Relaxed surfaces of AlPO4 (P3121)

Miller indices refer to the conventional cell with roughly a = 4.9 Å, c = 10.9 Å. A slab's termination, or an adsorbate's site, needn't be the most stable one. Unless it was free, the lattice is the bulk crystal's, which may come from another functional.

A (01-12) slab (18 Al, 72 O and 18 P atoms), relaxed in r2SCAN+rVV10 with the first 36 atoms held:
108
Lattice="4.8873 0 0 0 13.7823 0 0 0 34.4681" pbc="T T F"
O 3.728 13.256 14.148
O 1.353 6.332 14.363
Al 3.761 4.001 15.138
P 1.32 10.895 15.141
O 0.788 1.145 15.238
O 3.137 7.828 15.229
O 0.467 9.658 15.427
O 2.746 2.633 15.512
P 2.248 6.63 15.564
O 2.746 10.627 15.616
Al 4.696 13.521 15.564
O 0.467 3.601 15.701
O 3.137 5.431 15.899
O 0.788 12.115 15.89
P 1.32 2.365 15.987
Al 3.761 9.258 15.99
O 1.353 6.927 16.765
O 3.728 0.003 16.98
O 1.284 2.074 17.488
O 3.796 8.932 17.703
Al 1.318 6.601 18.478
P 3.763 13.494 18.481
O 3.232 3.745 18.578
O 0.693 10.428 18.569
O 2.91 12.258 18.767
Al 2.252 2.338 18.904
O 0.302 5.232 18.853
P 4.692 9.229 18.904
O 2.91 6.201 19.041
O 0.302 13.227 18.956
O 3.232 0.932 19.23
O 0.693 8.031 19.239
P 3.763 4.965 19.327
Al 1.318 11.858 19.33
O 3.796 9.527 20.105
O 1.284 2.603 20.32
O 0.749 6.94 7.85
O 2.739 0.251 7.946
O 3.423 2.643 8.526
O 2.827 5.494 8.554
O 0.44 12.094 8.648
O 1.072 9.667 8.668
P 1.394 5.936 8.844
Al 3.777 12.837 8.858
O 0.569 4.656 8.965
P 2.935 1.303 9.07
O 2.79 11.417 9.057
Al 3.799 4.193 9.235
Al 0.452 8.138 9.186
P 1.33 11.039 9.3
O 4.01 0.519 9.882
O 1.699 1.524 9.946
O 1.355 6.865 10.097
O 3.94 8.369 10.211
O 1.08 10.939 10.81
O 3.637 3.999 10.962
Al 1.338 1.369 11.673
P 3.838 8.314 11.761
O 3.189 12.428 11.872
O 0.642 5.254 12.004
O 0.326 0.055 12.236
O 0.57 2.81 12.234
P 4.598 4.067 12.162
O 2.992 7.129 12.212
O 3.228 9.623 12.246
Al 2.196 11.022 12.171
O 2.896 1.076 12.431
O 0.353 8.148 12.354
Al 1.346 6.708 12.632
P 3.761 13.617 12.664
O 3.739 4.209 13.412
O 1.293 11.173 13.636
O 3.737 4.686 20.832
O 1.295 11.65 21.057
P 1.317 2.242 21.804
Al 3.79 9.151 21.836
O 0.452 1.001 22.037
O 2.797 7.711 22.114
O 2.77 2.022 22.232
O 0.785 6.236 22.222
O 3.014 13.049 22.234
Al 4.64 4.837 22.297
O 0.549 8.73 22.256
P 2.154 11.793 22.306
O 3.085 10.605 22.464
O 0.745 3.431 22.596
P 1.394 7.545 22.707
Al 3.781 0.708 22.795
O 1.193 11.86 23.506
O 3.524 4.92 23.658
O 1.496 7.491 24.257
O 3.799 8.995 24.371
O 4.143 0.553 24.522
O 1.567 1.558 24.586
P 3.774 4.821 25.168
Al 1.355 11.667 25.233
Al 2.895 7.721 25.282
P 0.492 0.774 25.398
O 0.346 4.442 25.411
O 3.013 11.203 25.503
Al 1.334 3.023 25.61
P 3.837 9.923 25.624
O 2.884 3.765 25.82
O 3.515 6.193 25.8
O 0.383 10.365 25.914
O 0.979 13.216 25.942
O 0.295 1.826 26.522
O 3.193 8.919 26.618
